Computed properties of AgRhPbS4 (Imma)

This crystal was derived from AgRhSnS4 (Imma; itself a constructed crystal) by replacing Sn by Pb.

How was it computed?
r2SCAN: meta-GGA DFT (our DFT code), gave the structure
G0W0@r2SCAN: many-body GW (VASP), at the r2SCAN geometry

Computing times, on virtual CPUs of a shared AMD EPYC server
Method | k-points | One run
r2SCAN (our DFT code) | 5×5×5 | 82 s on 1 CPU
r2SCAN+rVV10+SOC (our DFT code) | 5×5×5 | 56 s on 4 CPUs
TASK (VASP) | 5×5×5 | not given
PBE0-1/3 (VASP) | 3×3×3 | not given
HSE06 (our DFT code) | 3×3×3 | 53 s on 2 CPUs
G0W0@r2SCAN (VASP) | 2×2×2 | not given
evGW0@r2SCAN (VASP) | 2×2×2 | not given
One run is the wall time to compute the 14-atom cell from scratch, at fixed geometry with those k-points, plus any analysis of its bands, orbitals and charges, which differs between methods.

The G0W0@r2SCAN gap is rough, as its basis and k-mesh aren't fully converged. Spin-orbit coupling is left out of the properties listed below, though the crystal holds Pb. The formation energy's elemental references include the S8 molecule. For the thermal conductivity, force constants were fitted to randomly displaced supercells, with k-meshes of their own, for the phonons' Boltzmann equation with three-phonon, four-phonon and isotope scattering. The crystal is perfect, ordered and at its 0 K volume, and conduction and scattering by electrons are left out. With r2SCAN or PBEsol, half of about 90 measured crystals came within a fifth and nine in ten within a factor of 2, not counting the softest and most anharmonic, for which no value is given. Heat that tunnels between modes is added, by Wigner's formula. A learned potential lacks long-range dipole forces, and is typically 10 to 25% from DFT.

What does the calculation predict?
Method | Band gap (eV) | Formation energy (eV/atom) | Volume per atom (Å³) | Mean lattice thermal conductivity at 300 K (W/(m K))
r2SCAN | 0.35 | −0.411 | 21.26 | 2.87
G0W0@r2SCAN | 0.60 | n/a | n/a | n/a

In r2SCAN the gap is direct; the valence edge is mainly S p and Rh d; the conduction edge is mainly S p and Rh d. The self-consistent evGW0@r2SCAN in the program VASP gives a band gap of 0.61 eV. PBE0-1/3 typically makes a semiconductor's gap 1.1 eV too wide. The hybrid PBE0-1/3 in the program VASP disagrees on the band gap, giving 1.91 eV.

What is known of its stability?
At 0 K, r2SCAN finds no imaginary vibration at the zone centre.

Where are the atoms?
The crystal is orthorhombic (Imma). Its primitive cell in fractional coordinates:
a, b, c = 7.506, 7.506, 7.506 Å; α, β, γ = 121.55°, 119.02°, 89.52°
S 0.7924 0.2483 0.5441
S 0.2076 0.7517 0.4559
S 0.2042 0.2483 0.9559
S 0.7958 0.7517 0.0441
S 0.7765 0.28 0.0034
S 0.2235 0.72 0.9966
S 0.7765 0.7731 0.4966
S 0.2235 0.2269 0.5034
Rh 0 0.5 0
Rh 0 0 0.5
Ag 0.3912 0.6412 0.75
Ag 0.6088 0.3588 0.25
Pb 0.5 0 0.5
Pb 0 0 0